Relaxed structures: Pm-3m ZrRu(100) on Fm-3m HfN(100)

1 cell of ZrRu(100) on 1 of HfN(100), with [001] along [011]; the film is strained by −1.9% and −1.9% in the plane and +1.1% along its normal. The learned potential PET-MAD placed the film on the substrate, for up to three pairs of terminations. DFT then relaxed up to 6 Å on each side of the interface, with the rest of the substrate held and the rest of the film rigid, and the same atoms of each slab alone.

The interface (6 Hf, 6 N, 4 Ru and 4 Zr atoms), relaxed in r2SCAN+rVV10:
20
Lattice="3.192 0 0 0 3.192 0 0 0 38.4" pbc="T T F"
N 0.007 0 6.785
Hf 1.601 1.596 6.986
N 1.6 1.595 9.124
Hf 0.002 3.191 9.146
N 0 0 11.398
Hf 1.596 1.596 11.398
N 1.596 1.596 13.616
Hf 0 0 13.66
Hf 1.596 1.597 15.86
N 3.192 0.001 15.995
N 1.596 1.597 18.048
Hf 3.192 0.001 18.314
Ru 1.595 1.597 20.172
Zr 3.192 0.001 21.716
Ru 1.596 1.597 23.371
Zr 0 0.002 25.008
Ru 1.596 1.598 26.634
Zr 0.003 0.004 28.276
Ru 1.595 1.597 29.975
Zr 0 0.005 31.591

The strained slab of Pm-3m ZrRu(100) alone (4 Ru and 4 Zr atoms), relaxed in r2SCAN+rVV10:
8
Lattice="3.192 0 0 0 3.192 0 0 0 25.6" pbc="T T F"
Ru 1.597 1.598 7.151
Zr 0.001 0.002 8.512
Ru 1.597 1.598 10.222
Zr 0.001 0.002 11.817
Ru 1.597 1.599 13.462
Zr 0.004 0.004 15.103
Ru 1.597 1.598 16.802
Zr 0.001 0.006 18.419

The interface (6 Hf, 6 N, 4 Ru and 4 Zr atoms), relaxed in r2SCAN+rVV10:
20
Lattice="3.192 0 0 0 3.192 0 0 0 38.4" pbc="T T F"
N 0.007 0 6.743
Hf 1.601 1.596 6.944
N 1.6 1.595 9.082
Hf 0.002 3.191 9.104
N 0 0 11.355
Hf 1.596 1.596 11.355
Hf 3.192 0.001 13.594
N 1.596 1.597 13.606
N 3.191 0.001 15.872
Hf 1.595 1.597 15.88
N 1.596 1.597 18.044
Hf 0 0.001 18.152
Zr 1.596 1.597 20.368
Ru 0 0.002 22.014
Zr 1.596 1.598 23.639
Ru 0 0.002 25.263
Zr 1.596 1.599 26.929
Ru 3.19 3.191 28.502
Zr 1.594 1.592 30.251
Ru 3.19 3.188 31.548

The strained slab of Pm-3m ZrRu(100) alone (4 Ru and 4 Zr atoms), relaxed in r2SCAN+rVV10:
8
Lattice="3.192 0 0 0 3.192 0 0 0 25.6" pbc="T T F"
Zr 1.595 1.602 7.285
Ru 3.191 0.006 8.806
Zr 1.594 1.601 10.517
Ru 3.191 0.005 12.134
Zr 1.595 1.602 13.797
Ru 3.189 0.002 15.37
Zr 1.593 1.595 17.119
Ru 3.189 3.191 18.416
